Relaxed structures from a DFT study of Al substituting for Ru at the coincidence interface of RuAl(110) with N-terminated TiN(111)

They can include metastable forms and reference structures, such as a clean host or a free molecule. Learned potentials proposed many of the starting structures, and made any amorphous part.

A periodic cell (Al79N84Ru77Ti63), relaxed in r2SCAN with the first 68 atoms held:
303
Lattice="-2.9827 8.4365 0 -17.8964 -4.2182 0 0.0428 -0.6317 20.9972" pbc="T T T"
Ti -6.276 -0.769 17.341
Ti -1.321 0.802 17.264
Ti -15.205 1.019 17.34
Ti -4.257 1.421 17.283
Ti -18.213 1.636 17.342
Ti -11.225 5.445 17.327
Ti -3.301 6.458 17.33
Ti -16.229 -4.036 17.393
Ti -11.24 -2.417 17.398
Ti -17.233 -1.185 17.447
Ti -9.238 -0.168 17.371
Ti -12.188 0.432 17.402
Ti -7.21 2.055 17.411
Ti -16.2 3.789 17.416
Ti -5.223 4.242 17.444
Ti -8.235 4.855 17.353
Ti -6.272 7.06 17.384
Ti -14.247 -1.791 17.511
Ti -10.185 2.658 17.452
Ti -13.209 3.204 17.458
Ti -2.273 3.633 17.485
N -17.883 -4.485 18.329
N -19.894 1.172 18.316
N -3.921 3.05 18.325
N -17.866 3.3 18.32
N -6.909 3.782 18.322
N -18.877 -1.853 18.401
N -2.942 0.342 18.428
N -14.887 2.618 18.404
N -9.933 4.431 18.433
N -4.916 5.973 18.383
N -15.898 -2.361 18.492
N -10.828 -0.698 18.526
N -16.986 0.495 18.493
N -5.899 0.877 18.505
N -8.864 1.602 18.53
N -11.845 2.06 18.506
N -12.892 4.904 18.521
N -12.853 -2.908 18.565
N -7.933 -1.406 18.616
N -13.88 -0.031 18.613
N -7.905 6.545 18.618
Ru -12.301 -0.96 19.931
Ru -15.267 -0.964 19.99
Ru -9.402 -0.799 20.03
Ru -6.415 -0.804 19.986
Al -1.974 1.276 20.005
Ru -18.279 -0.886 20.083
Ru -3.489 -0.833 20.1
Al -13.861 1.266 20.127
Ru -9.4 3.31 20.069
Ru -12.399 3.364 20.076
Al -10.833 5.459 20.068
Al -16.813 -3.007 20.161
Al -10.811 -3.02 20.215
Al -19.839 1.221 20.199
Al -16.813 1.253 20.227
Al -10.934 1.277 20.153
Al -7.927 1.266 20.227
Al -4.974 1.277 20.187
Ru -18.278 3.332 20.22
Ru -3.528 3.348 20.229
Ru -15.349 3.351 20.187
Ru -6.46 3.392 20.171
Al -7.901 5.463 20.235
Al -4.966 5.511 20.235
Ru -3.383 7.598 20.181
Al -13.825 -3.034 20.267
Ru -18.411 -2.356 1.164
Ru -15.41 -2.359 1.22
Ru -12.384 -2.337 1.231
Al -16.872 -0.253 1.246
Al -13.907 -0.259 1.25
Ru -15.363 1.837 1.184
Ru -12.414 1.832 1.159
Ru -9.452 1.829 1.209
Ru -18.372 1.866 1.203
Ru -6.459 1.861 1.213
Ru -3.458 1.892 1.176
Al -10.925 3.963 1.211
Ru -12.387 6.111 1.186
Ru -9.464 6.092 1.154
Ru -6.481 6.091 1.243
Ru -3.48 6.082 1.208
Al -10.934 -0.247 1.273
Al -7.92 -0.243 1.281
Al -4.97 -0.234 1.267
Al -2.029 -0.24 1.254
Al -19.901 3.971 1.304
Al -16.859 3.973 1.323
Al -13.864 3.971 1.253
Al -7.984 3.969 1.275
Al -4.99 3.984 1.342
Al -1.935 3.984 1.262
Al -16.917 -2.356 3.323
Al -10.904 -2.361 3.346
Ru -18.383 -0.245 3.345
Ru -15.399 -0.248 3.346
Ru -6.446 -0.249 3.347
Ru -3.481 -0.241 3.349
Al -19.877 1.872 3.332
Al -16.888 1.867 3.317
Al -13.894 1.859 3.33
Al -10.95 1.851 3.334
Al -7.929 1.854 3.32
Al -4.948 1.868 3.33
Al -1.993 1.868 3.319
Ru -12.406 3.963 3.332
Ru -9.454 3.962 3.336
Al -10.924 6.075 3.33
Al -7.972 6.075 3.327
Al -4.965 6.08 3.336
Ru -3.493 8.198 3.349
Al -13.894 -2.359 3.351
Ru -12.421 -0.25 3.355
Ru -9.433 -0.255 3.368
Ru -18.384 3.98 3.367
Ru -15.375 3.971 3.365
Ru -6.468 3.967 3.369
Ru -3.459 3.972 3.362
Ru -18.415 -2.351 5.435
Ru -15.402 -2.349 5.43
Ru -18.391 1.872 5.445
Ru -15.422 1.863 5.432
Ru -9.395 1.859 5.39
Al -19.891 3.982 5.448
Ru -9.44 6.067 5.443
Ru -6.457 6.082 5.432
Ru -3.478 6.086 5.447
Ru -9.432 -2.383 5.457
Ru -12.392 -2.35 5.472
Al -7.911 -0.263 5.466
Al -4.969 -0.252 5.465
Al -16.913 -0.247 5.465
Al -13.904 -0.247 5.49
Al -10.933 -0.248 5.478
Al -2.009 -0.242 5.452
Ru -12.436 1.86 5.478
Ru -6.433 1.859 5.456
Ru -3.484 1.869 5.469
Al -16.872 3.985 5.476
Al -13.897 3.96 5.505
Al -10.946 3.951 5.478
Al -7.94 3.972 5.454
Al -4.953 3.975 5.463
Al -1.991 3.98 5.47
Al -10.799 1.845 7.384
Al -16.942 -2.352 7.467
Al -13.889 -2.332 7.503
Ru -9.393 -0.285 7.545
Al -7.895 1.849 7.51
Al -19.887 1.882 7.539
Al -16.937 1.882 7.535
Al -14.039 1.85 7.522
Al -2.027 1.865 7.546
Al -10.915 6.036 7.526
Al -7.96 6.07 7.513
Al -4.959 6.078 7.531
Al -10.869 -2.39 7.572
Ru -6.414 -0.27 7.638
Ru -3.5 -0.278 7.603
Ru -0.535 -0.263 7.558
Ru -18.434 -0.214 7.605
Ru -15.444 -0.242 7.589
Al -4.965 1.866 7.581
Ru -18.392 3.987 7.565
Ru -15.391 3.97 7.642
Ru -9.409 3.962 7.576
Ru -6.429 3.995 7.582
Ru -3.478 4.001 7.63
Ru -12.404 -0.148 7.749
Ru -12.427 3.821 7.802
Al -12.236 1.813 9.54
Al -19.946 4.012 9.519
Ru -18.407 -2.361 9.608
Ru -15.501 -2.362 9.565
Ru -12.487 -2.389 9.624
Al -10.77 -0.433 9.588
Al -16.964 -0.279 9.576
Al -14.02 -0.325 9.624
Al -7.921 -0.268 9.557
Al -2.055 -0.211 9.575
Ru -9.374 1.792 9.609
Al -7.89 3.934 9.561
Al -4.909 3.925 9.639
Al -16.966 3.996 9.621
Al -10.761 3.973 9.625
Ru -9.32 -2.43 9.711
Al -4.992 -0.243 9.726
Ru -3.45 1.842 9.712
Ru -15.578 1.856 9.726
Ru -6.427 1.887 9.716
Al -1.996 3.939 9.659
Ru -18.518 1.951 9.771
Al -13.978 3.99 9.832
Ru -9.389 6.028 9.81
Ru -6.436 6.005 9.766
Ru -3.546 6.158 9.866
N -7.937 -1.339 11.178
N -0.009 -0.325 11.237
N -1.963 5.237 11.176
N -7.9 6.612 11.19
N -2.955 0.3 11.273
N -16.736 0.5 11.303
N -3.993 3.144 11.291
N -17.839 3.336 11.297
N -6.973 3.599 11.264
N -9.935 4.333 11.317
N -5.017 5.902 11.271
N -18.847 -1.631 11.395
N -10.941 -0.734 11.443
N -5.914 0.772 11.368
N -11.968 2.148 11.372
N -14.809 2.816 11.363
N -12.9 4.867 11.374
N -12.862 -2.961 11.48
N -15.871 -2.316 11.478
N -13.843 -0.127 11.475
N -8.937 1.416 11.469
Ti -10.613 0.972 12.347
Ti -2.629 2 12.332
Ti -5.652 2.545 12.345
Ti -19.485 2.78 12.283
Ti -14.529 -3.417 12.398
Ti -17.536 -2.806 12.381
Ti -9.571 -1.853 12.418
Ti -15.523 -0.65 12.447
Ti -7.609 0.352 12.446
Ti -13.562 1.565 12.443
Ti -16.486 2.173 12.36
Ti -8.624 3.147 12.379
Ti -3.641 4.771 12.394
Ti -6.598 5.372 12.431
Ti -4.601 7.621 12.399
Ti -12.547 -1.248 12.468
Ti -4.616 -0.239 12.472
Ti -18.524 -0.028 12.451
Ti -11.594 3.786 12.496
Ti -14.522 4.398 12.542
Ti -9.565 5.975 12.466
N -1.313 0.845 13.638
N -18.19 1.664 13.63
N -2.292 3.661 13.646
N -5.276 4.229 13.637
N -3.286 6.454 13.607
N -6.275 7.035 13.643
N -16.218 -4.016 13.665
N -11.221 -2.375 13.749
N -14.206 -1.802 13.741
N -17.197 -1.174 13.688
N -6.278 -0.794 13.688
N -9.253 -0.186 13.717
N -12.222 0.437 13.738
N -15.202 1.045 13.702
N -4.284 1.443 13.656
N -7.261 2.021 13.68
N -10.244 2.626 13.701
N -13.204 3.23 13.744
N -16.197 3.836 13.73
N -8.25 4.833 13.652
N -11.23 5.463 13.689
Ti -17.865 -4.544 14.816
Ti -2.968 0.262 14.841
Ti -15.882 -2.307 14.929
Ti -18.878 -1.707 14.868
Ti -7.91 -1.325 14.904
Ti -10.874 -0.715 14.929
Ti -16.855 0.498 14.891
Ti -5.948 0.88 14.889
Ti -19.865 1.12 14.858
Ti -8.915 1.499 14.927
Ti -11.893 2.104 14.942
Ti -14.861 2.708 14.941
Ti -3.942 3.109 14.858
Ti -17.857 3.294 14.86
Ti -6.931 3.706 14.869
Ti -9.896 4.327 14.903
Ti -12.876 4.935 14.946
Ti -4.981 5.929 14.867
Ti -7.937 6.53 14.892
Ti -12.893 -2.906 14.979
Ti -13.88 -0.135 14.951
N -1.642 -0.852 16.047
N -14.535 -3.434 16.127
N -17.536 -2.849 16.06
N -4.615 -0.258 16.104
N -18.536 -0.057 16.096
N -7.593 0.37 16.144
N -2.629 1.98 16.052
N -16.543 2.165 16.108
N -5.605 2.581 16.081
N -19.528 2.794 16.051
N -8.582 3.185 16.116
N -11.555 3.767 16.142
N -3.617 4.779 16.056
N -6.593 5.395 16.08
N -9.568 6.002 16.109
N -9.569 -1.828 16.152
N -12.556 -1.251 16.193
N -15.549 -0.678 16.17
N -10.563 0.978 16.16
N -13.545 1.547 16.152
N -14.529 4.365 16.162

A periodic cell (Al79N84Ru77Ti63), relaxed in r2SCAN with the first 68 atoms held:
303
Lattice="-2.9827 8.4365 0 -17.8964 -4.2182 0 0.0428 -0.6317 20.9972" pbc="T T T"
Ti -6.276 -0.769 17.341
Ti -1.321 0.802 17.264
Ti -15.205 1.019 17.34
Ti -4.257 1.421 17.283
Ti -18.213 1.636 17.342
Ti -11.225 5.445 17.327
Ti -3.301 6.458 17.33
Ti -16.229 -4.036 17.393
Ti -11.24 -2.417 17.398
Ti -17.233 -1.185 17.447
Ti -9.238 -0.168 17.371
Ti -12.188 0.432 17.402
Ti -7.21 2.055 17.411
Ti -16.2 3.789 17.416
Ti -5.223 4.242 17.444
Ti -8.235 4.855 17.353
Ti -6.272 7.06 17.384
Ti -14.247 -1.791 17.511
Ti -10.185 2.658 17.452
Ti -13.209 3.204 17.458
Ti -2.273 3.633 17.485
N -17.883 -4.485 18.329
N -19.894 1.172 18.316
N -3.921 3.05 18.325
N -17.866 3.3 18.32
N -6.909 3.782 18.322
N -18.877 -1.853 18.401
N -2.942 0.342 18.428
N -14.887 2.618 18.404
N -9.933 4.431 18.433
N -4.916 5.973 18.383
N -15.898 -2.361 18.492
N -10.828 -0.698 18.526
N -16.986 0.495 18.493
N -5.899 0.877 18.505
N -8.864 1.602 18.53
N -11.845 2.06 18.506
N -12.892 4.904 18.521
N -12.853 -2.908 18.565
N -7.933 -1.406 18.616
N -13.88 -0.031 18.613
N -7.905 6.545 18.618
Ru -12.301 -0.96 19.931
Ru -15.267 -0.964 19.99
Ru -9.402 -0.799 20.03
Ru -6.415 -0.804 19.986
Al -1.974 1.276 20.005
Ru -18.279 -0.886 20.083
Ru -3.489 -0.833 20.1
Al -13.861 1.266 20.127
Ru -9.4 3.31 20.069
Ru -12.399 3.364 20.076
Al -10.833 5.459 20.068
Al -16.813 -3.007 20.161
Al -10.811 -3.02 20.215
Al -19.839 1.221 20.199
Al -16.813 1.253 20.227
Al -10.934 1.277 20.153
Al -7.927 1.266 20.227
Al -4.974 1.277 20.187
Ru -18.278 3.332 20.22
Ru -3.528 3.348 20.229
Ru -15.349 3.351 20.187
Ru -6.46 3.392 20.171
Al -7.901 5.463 20.235
Al -4.966 5.511 20.235
Ru -3.383 7.598 20.181
Al -13.825 -3.034 20.267
Ru -18.411 -2.377 1.175
Ru -15.416 -2.381 1.223
Ru -12.387 -2.354 1.229
Al -13.917 -0.278 1.245
Ru -18.376 1.844 1.212
Ru -15.368 1.815 1.179
Ru -12.415 1.815 1.153
Ru -9.446 1.818 1.205
Ru -6.454 1.848 1.22
Ru -3.452 1.875 1.187
Al -13.868 3.954 1.241
Al -10.919 3.95 1.201
Ru -12.385 6.097 1.182
Ru -9.459 6.081 1.153
Ru -3.479 6.064 1.218
Al -16.883 -0.274 1.255
Al -10.932 -0.262 1.258
Al -7.908 -0.255 1.274
Al -2.024 -0.258 1.274
Al -4.957 -0.247 1.28
Al -19.905 3.949 1.319
Al -16.871 3.952 1.322
Al -7.971 3.957 1.277
Al -1.936 3.964 1.279
Ru -6.473 6.078 1.252
Al -4.981 3.966 1.356
Al -16.921 -2.397 3.344
Al -13.913 -2.396 3.348
Al -10.9 -2.391 3.327
Ru -15.408 -0.289 3.346
Ru -12.42 -0.284 3.336
Ru -9.426 -0.281 3.349
Al -16.882 1.827 3.321
Al -13.908 1.824 3.312
Al -10.939 1.824 3.314
Al -7.932 1.83 3.335
Al -4.932 1.835 3.347
Al -1.984 1.828 3.346
Ru -15.38 3.936 3.348
Ru -12.408 3.932 3.308
Ru -9.449 3.934 3.322
Al -10.915 6.048 3.32
Al -7.972 6.046 3.324
Ru -18.384 -0.288 3.375
Ru -6.441 -0.276 3.353
Ru -3.467 -0.278 3.378
Al -19.88 1.83 3.361
Ru -18.389 3.935 3.385
Ru -6.457 3.934 3.386
Ru -3.45 3.93 3.394
Al -4.948 6.042 3.365
Ru -3.489 8.158 3.383
Ru -12.395 -2.412 5.431
Al -10.929 -0.295 5.439
Ru -15.401 1.806 5.446
Ru -12.433 1.813 5.416
Ru -9.428 1.816 5.404
Al -10.951 3.917 5.438
Ru -12.41 6.028 5.43
Ru -9.441 6.029 5.443
Ru -6.477 6.025 5.433
Ru -18.407 -2.426 5.493
Ru -15.413 -2.426 5.453
Al -16.898 -0.321 5.497
Al -13.913 -0.313 5.454
Al -7.918 -0.293 5.458
Al -4.959 -0.295 5.49
Al -1.99 -0.317 5.524
Ru -18.358 1.798 5.459
Ru -6.427 1.812 5.457
Ru -3.463 1.811 5.511
Al -19.889 3.9 5.5
Al -16.863 3.918 5.474
Al -13.894 3.917 5.457
Al -7.958 3.914 5.452
Al -4.933 3.92 5.507
Al -1.983 3.916 5.533
Ru -3.467 6.016 5.503
Al -10.911 1.791 7.436
Al -16.932 -2.468 7.537
Al -13.866 -2.42 7.482
Al -10.88 -2.416 7.524
Ru -9.423 -0.314 7.533
Al -19.75 1.784 7.546
Al -13.94 1.789 7.524
Al -7.931 1.79 7.491
Ru -9.464 3.908 7.55
Al -10.925 6.017 7.52
Al -7.986 6.006 7.528
Al -5.076 5.987 7.521
Ru -15.394 -0.325 7.597
Ru -12.406 -0.303 7.577
Ru -6.432 -0.316 7.628
Al -16.881 1.785 7.564
Al -4.951 1.814 7.601
Al -2.002 1.772 7.62
Ru -18.352 3.894 7.599
Ru -15.356 3.914 7.613
Ru -12.43 3.892 7.605
Ru -6.463 3.896 7.582
Ru -18.401 -0.324 7.676
Ru -3.501 -0.345 7.664
Ru -3.49 7.957 7.737
Ru -3.468 4.026 7.827
Al -7.962 -0.334 9.53
Al -8.009 3.817 9.521
Ru -15.406 -2.412 9.595
Ru -12.455 -2.443 9.61
Al -16.88 -0.396 9.576
Al -10.888 -0.365 9.562
Al -13.878 -0.277 9.599
Ru -9.397 1.74 9.609
Ru -12.313 1.815 9.563
Al -19.778 3.924 9.599
Al -16.879 3.942 9.62
Al -10.875 3.877 9.619
Ru -18.342 -2.569 9.68
Ru -9.399 -2.455 9.673
Al -2.12 -0.375 9.68
Al -5.029 -0.327 9.72
Ru -15.406 1.834 9.708
Ru -6.48 1.786 9.711
Al -5.047 3.789 9.701
Ru -3.454 1.765 9.751
Al -1.86 3.76 9.8
Al -13.861 3.891 9.785
Ru -6.606 5.832 9.766
Al -3.414 5.932 9.783
Ru -9.464 5.971 9.816
Ru -18.248 1.829 9.903
N -2.062 5.285 11.107
N -4.87 6.004 11.108
N -17.867 -4.453 11.235
N -7.94 -1.354 11.18
N -6.934 3.704 11.17
N -7.931 6.63 11.182
N -2.953 0.296 11.309
N -16.824 0.522 11.252
N -4.005 3.155 11.293
N -17.85 3.388 11.309
N -9.946 4.339 11.296
N -18.877 -1.564 11.354
N -10.923 -0.754 11.43
N -5.912 0.786 11.384
N -14.865 2.854 11.387
N -12.9 4.868 11.375
N -12.876 -2.94 11.478
N -15.876 -2.273 11.479
N -13.857 -0.172 11.482
N -8.939 1.453 11.473
N -11.918 2.175 11.464
Ti -10.617 0.979 12.348
Ti -13.572 1.594 12.296
Ti -2.659 2.017 12.34
Ti -16.534 2.208 12.3
Ti -5.656 2.57 12.341
Ti -19.514 2.823 12.326
Ti -14.53 -3.378 12.408
Ti -17.552 -2.76 12.386
Ti -9.574 -1.844 12.411
Ti -7.609 0.367 12.412
Ti -8.624 3.171 12.378
Ti -3.648 4.808 12.43
Ti -6.582 5.432 12.401
Ti -4.582 7.644 12.425
Ti -12.544 -1.231 12.467
Ti -15.538 -0.618 12.463
Ti -4.616 -0.222 12.468
Ti -18.551 0.005 12.465
Ti -11.574 3.795 12.52
Ti -14.519 4.423 12.522
Ti -9.575 5.986 12.463
N -1.311 0.872 13.638
N -18.194 1.687 13.621
N -2.305 3.678 13.639
N -5.282 4.259 13.616
N -8.238 4.854 13.638
N -3.284 6.48 13.614
N -6.271 7.054 13.636
N -16.228 -3.984 13.668
N -14.218 -1.782 13.74
N -17.21 -1.141 13.692
N -6.28 -0.781 13.685
N -9.244 -0.179 13.713
N -12.222 0.442 13.738
N -15.211 1.068 13.688
N -4.29 1.462 13.654
N -7.259 2.044 13.66
N -10.229 2.642 13.71
N -13.213 3.237 13.742
N -16.204 3.851 13.731
N -11.225 5.474 13.697
N -11.218 -2.369 13.75
Ti -17.862 -4.527 14.826
Ti -2.963 0.278 14.835
Ti -6.922 3.737 14.847
Ti -15.889 -2.286 14.931
Ti -18.886 -1.687 14.858
Ti -7.905 -1.314 14.909
Ti -10.86 -0.715 14.93
Ti -13.869 -0.122 14.94
Ti -16.874 0.52 14.893
Ti -5.95 0.896 14.882
Ti -19.875 1.144 14.855
Ti -8.907 1.513 14.915
Ti -11.899 2.104 14.938
Ti -14.865 2.705 14.921
Ti -3.941 3.131 14.855
Ti -17.855 3.305 14.864
Ti -9.888 4.338 14.908
Ti -4.969 5.948 14.854
Ti -7.925 6.543 14.88
Ti -12.892 -2.89 14.979
Ti -12.871 4.95 14.954
N -1.645 -0.841 16.047
N -14.537 -3.422 16.125
N -17.541 -2.836 16.061
N -4.619 -0.248 16.1
N -18.539 -0.045 16.096
N -7.59 0.378 16.143
N -13.546 1.556 16.146
N -2.635 1.989 16.055
N -16.542 2.176 16.106
N -5.606 2.589 16.078
N -19.529 2.805 16.055
N -8.575 3.192 16.11
N -11.553 3.769 16.137
N -3.622 4.786 16.059
N -6.591 5.407 16.075
N -9.559 6.009 16.107
N -9.566 -1.825 16.155
N -12.555 -1.243 16.19
N -15.55 -0.664 16.163
N -10.561 0.982 16.157
N -14.531 4.368 16.152

A periodic cell (Al79N84Ru77Ti63), relaxed in r2SCAN with the first 68 atoms held:
303
Lattice="-2.9827 8.4365 0 -17.8964 -4.2182 0 0.0428 -0.6317 20.9972" pbc="T T T"
Ti -6.276 -0.769 17.341
Ti -1.321 0.802 17.264
Ti -15.205 1.019 17.34
Ti -4.257 1.421 17.283
Ti -18.213 1.636 17.342
Ti -11.225 5.445 17.327
Ti -3.301 6.458 17.33
Ti -16.229 -4.036 17.393
Ti -11.24 -2.417 17.398
Ti -17.233 -1.185 17.447
Ti -9.238 -0.168 17.371
Ti -12.188 0.432 17.402
Ti -7.21 2.055 17.411
Ti -16.2 3.789 17.416
Ti -5.223 4.242 17.444
Ti -8.235 4.855 17.353
Ti -6.272 7.06 17.384
Ti -14.247 -1.791 17.511
Ti -10.185 2.658 17.452
Ti -13.209 3.204 17.458
Ti -2.273 3.633 17.485
N -17.883 -4.485 18.329
N -19.894 1.172 18.316
N -3.921 3.05 18.325
N -17.866 3.3 18.32
N -6.909 3.782 18.322
N -18.877 -1.853 18.401
N -2.942 0.342 18.428
N -14.887 2.618 18.404
N -9.933 4.431 18.433
N -4.916 5.973 18.383
N -15.898 -2.361 18.492
N -10.828 -0.698 18.526
N -16.986 0.495 18.493
N -5.899 0.877 18.505
N -8.864 1.602 18.53
N -11.845 2.06 18.506
N -12.892 4.904 18.521
N -12.853 -2.908 18.565
N -7.933 -1.406 18.616
N -13.88 -0.031 18.613
N -7.905 6.545 18.618
Ru -12.301 -0.96 19.931
Ru -15.267 -0.964 19.99
Ru -9.402 -0.799 20.03
Ru -6.415 -0.804 19.986
Al -1.974 1.276 20.005
Ru -18.279 -0.886 20.083
Ru -3.489 -0.833 20.1
Al -13.861 1.266 20.127
Ru -9.4 3.31 20.069
Ru -12.399 3.364 20.076
Al -10.833 5.459 20.068
Al -16.813 -3.007 20.161
Al -10.811 -3.02 20.215
Al -19.839 1.221 20.199
Al -16.813 1.253 20.227
Al -10.934 1.277 20.153
Al -7.927 1.266 20.227
Al -4.974 1.277 20.187
Ru -18.278 3.332 20.22
Ru -3.528 3.348 20.229
Ru -15.349 3.351 20.187
Ru -6.46 3.392 20.171
Al -7.901 5.463 20.235
Al -4.966 5.511 20.235
Ru -3.383 7.598 20.181
Al -13.825 -3.034 20.267
Ru -18.409 -2.357 1.169
Ru -15.409 -2.361 1.22
Ru -12.381 -2.337 1.228
Al -13.91 -0.261 1.248
Ru -15.365 1.831 1.183
Ru -12.411 1.833 1.155
Ru -9.445 1.835 1.206
Ru -18.37 1.865 1.209
Ru -6.455 1.866 1.218
Ru -3.452 1.897 1.182
Al -13.864 3.97 1.245
Al -10.916 3.966 1.204
Ru -12.382 6.111 1.183
Ru -9.459 6.098 1.153
Ru -6.476 6.095 1.246
Ru -3.474 6.084 1.215
Al -16.875 -0.255 1.251
Al -10.927 -0.246 1.259
Al -7.909 -0.239 1.273
Al -4.961 -0.228 1.271
Al -2.023 -0.238 1.261
Al -19.897 3.971 1.312
Al -16.862 3.971 1.321
Al -7.974 3.974 1.274
Al -4.981 3.988 1.35
Al -1.93 3.986 1.271
Al -16.909 -2.357 3.33
Al -13.895 -2.36 3.343
Al -10.894 -2.36 3.334
Ru -15.401 -0.253 3.345
Ru -12.404 -0.251 3.338
Ru -6.441 -0.24 3.348
Al -16.885 1.863 3.338
Al -13.895 1.854 3.311
Al -10.925 1.859 3.32
Al -7.929 1.865 3.338
Al -4.939 1.875 3.339
Al -1.98 1.87 3.334
Ru -12.399 3.965 3.316
Ru -9.442 3.971 3.327
Al -10.911 6.081 3.323
Al -7.962 6.084 3.329
Al -4.957 6.085 3.343
Ru -18.377 -0.245 3.363
Ru -9.419 -0.248 3.352
Ru -3.471 -0.234 3.357
Al -19.858 1.874 3.354
Ru -18.373 3.977 3.375
Ru -15.371 3.966 3.354
Ru -6.46 3.973 3.376
Ru -3.446 3.977 3.38
Ru -3.482 8.199 3.363
Ru -15.393 -2.364 5.436
Ru -12.384 -2.368 5.442
Ru -9.415 -2.363 5.438
Al -13.891 -0.261 5.445
Al -10.91 -0.247 5.445
Ru -15.382 1.857 5.438
Ru -12.414 1.863 5.418
Ru -9.409 1.869 5.418
Ru -9.431 6.082 5.444
Ru -6.452 6.091 5.44
Ru -18.39 -2.342 5.457
Al -16.894 -0.245 5.489
Al -7.908 -0.241 5.46
Al -4.964 -0.238 5.465
Al -1.994 -0.234 5.467
Ru -18.369 1.864 5.501
Ru -6.428 1.873 5.465
Ru -3.471 1.88 5.482
Al -19.872 3.971 5.467
Al -16.854 3.965 5.482
Al -13.886 3.965 5.471
Al -10.928 3.967 5.454
Al -7.942 3.979 5.456
Al -4.942 3.984 5.48
Al -1.967 3.985 5.511
Ru -3.468 6.085 5.456
Al -10.883 1.853 7.447
Al -16.895 -2.359 7.496
Al -13.856 -2.37 7.499
Al -10.862 -2.366 7.535
Ru -9.394 -0.256 7.542
Al -13.922 1.846 7.518
Al -7.9 1.87 7.52
Al -10.911 6.069 7.523
Al -7.967 6.081 7.522
Al -4.952 6.094 7.54
Ru -15.373 -0.257 7.568
Ru -6.422 -0.254 7.638
Ru -3.506 -0.268 7.6
Ru -0.504 -0.256 7.566
Ru -12.383 -0.248 7.572
Al -19.899 1.88 7.571
Al -16.833 1.861 7.559
Al -4.963 1.882 7.59
Al -2.012 1.875 7.557
Ru -18.357 3.934 7.627
Ru -12.41 3.945 7.608
Ru -15.358 3.959 7.641
Ru -9.416 3.976 7.578
Ru -6.433 4.01 7.588
Ru -18.394 -0.171 7.73
Ru -3.461 4.017 7.665
Al -10.859 -0.293 9.549
Al -19.927 4.035 9.535
Ru -18.391 -2.375 9.611
Ru -15.42 -2.398 9.59
Ru -12.42 -2.385 9.628
Al -16.794 -0.395 9.563
Al -13.866 -0.289 9.57
Al -7.937 -0.252 9.559
Al -2.062 -0.201 9.553
Ru -9.372 1.817 9.623
Ru -12.296 1.861 9.559
Al -10.86 3.927 9.606
Al -7.908 3.948 9.571
Al -4.923 3.943 9.648
Ru -9.359 -2.394 9.696
Al -5.021 -0.252 9.718
Ru -15.349 1.847 9.737
Ru -3.456 1.83 9.719
Ru -6.439 1.902 9.725
Al -2.031 3.899 9.729
Al -16.865 3.991 9.67
Al -13.837 3.938 9.782
Ru -9.434 6.013 9.811
Ru -6.455 6.028 9.768
Ru -3.602 6.206 9.873
Al -18.211 1.72 10.088
N -19.759 1.07 11.096
N -7.939 -1.338 11.175
N -16.879 0.581 11.198
N -17.86 3.258 11.235
N -7.92 6.607 11.184
N -2.969 8.093 11.231
N -2.948 0.298 11.269
N -3.972 3.161 11.277
N -6.978 3.597 11.269
N -9.944 4.328 11.292
N -5.037 5.88 11.29
N -18.864 -1.619 11.387
N -10.944 -0.776 11.397
N -5.911 0.774 11.359
N -14.852 2.828 11.414
N -12.899 4.864 11.366
N -12.896 -2.994 11.454
N -15.889 -2.315 11.477
N -13.872 -0.155 11.456
N -8.935 1.42 11.475
N -11.93 2.157 11.469
Ti -10.627 0.961 12.336
Ti -2.634 1.996 12.341
Ti -5.648 2.548 12.339
Ti -14.548 -3.425 12.398
Ti -17.559 -2.794 12.375
Ti -9.576 -1.853 12.412
Ti -12.559 -1.259 12.449
Ti -15.541 -0.636 12.422
Ti -7.61 0.35 12.442
Ti -13.561 1.57 12.351
Ti -16.486 2.187 12.436
Ti -19.523 2.814 12.44
Ti -8.632 3.147 12.385
Ti -3.633 4.79 12.371
Ti -6.601 5.366 12.435
Ti -4.599 7.619 12.362
Ti -4.621 -0.243 12.465
Ti -18.542 -0.045 12.512
Ti -11.582 3.784 12.511
Ti -14.518 4.403 12.526
Ti -9.566 5.973 12.457
N -1.32 0.838 13.635
N -2.307 3.662 13.645
N -5.277 4.229 13.633
N -3.297 6.449 13.608
N -6.278 7.036 13.639
N -16.219 -4.002 13.669
N -11.23 -2.374 13.738
N -14.224 -1.792 13.723
N -17.204 -1.172 13.684
N -6.278 -0.796 13.684
N -9.254 -0.19 13.711
N -12.229 0.425 13.731
N -15.209 1.037 13.691
N -4.287 1.442 13.651
N -18.19 1.656 13.661
N -7.258 2.022 13.677
N -10.24 2.623 13.713
N -13.212 3.232 13.747
N -16.212 3.843 13.731
N -8.254 4.832 13.653
N -11.23 5.465 13.692
Ti -17.874 -4.544 14.818
Ti -2.976 0.26 14.841
Ti -4.958 5.937 14.847
Ti -15.902 -2.324 14.905
Ti -18.882 -1.709 14.873
Ti -7.907 -1.324 14.906
Ti -10.872 -0.721 14.922
Ti -13.896 -0.125 14.921
Ti -16.879 0.502 14.899
Ti -5.949 0.878 14.885
Ti -19.86 1.115 14.875
Ti -8.917 1.494 14.924
Ti -11.899 2.097 14.94
Ti -14.863 2.701 14.935
Ti -3.94 3.111 14.852
Ti -17.856 3.294 14.883
Ti -6.934 3.707 14.875
Ti -9.895 4.329 14.907
Ti -7.944 6.525 14.895
Ti -12.895 -2.911 14.968
Ti -12.88 4.944 14.95
N -1.648 -0.851 16.05
N -14.537 -3.429 16.124
N -17.541 -2.845 16.066
N -4.616 -0.258 16.102
N -18.541 -0.063 16.106
N -7.593 0.37 16.145
N -13.548 1.541 16.147
N -2.634 1.976 16.051
N -16.54 2.164 16.112
N -5.604 2.581 16.078
N -19.534 2.796 16.058
N -8.581 3.184 16.114
N -11.561 3.764 16.139
N -3.621 4.777 16.058
N -6.591 5.396 16.075
N -9.569 6 16.113
N -9.57 -1.828 16.152
N -12.561 -1.25 16.182
N -15.549 -0.677 16.16
N -10.566 0.976 16.158
N -14.532 4.368 16.157
